Relaxed crystal structures

Li2BiFe3O8 (R-3m), relaxed in r2SCAN+U:
{"group": "R-3m", "cell": {"a": 6, "c": 15.383}, "sites": [["Li", "6c", 0, 0, 0.3698], ["Bi", "3a", 0, 0, 0], ["Fe", "9d", 0.5, 0, 0.5], ["O", "6c", 0, 0, 0.2337], ["O", "18h", 0.1554, 0.8446, 0.0879]]}
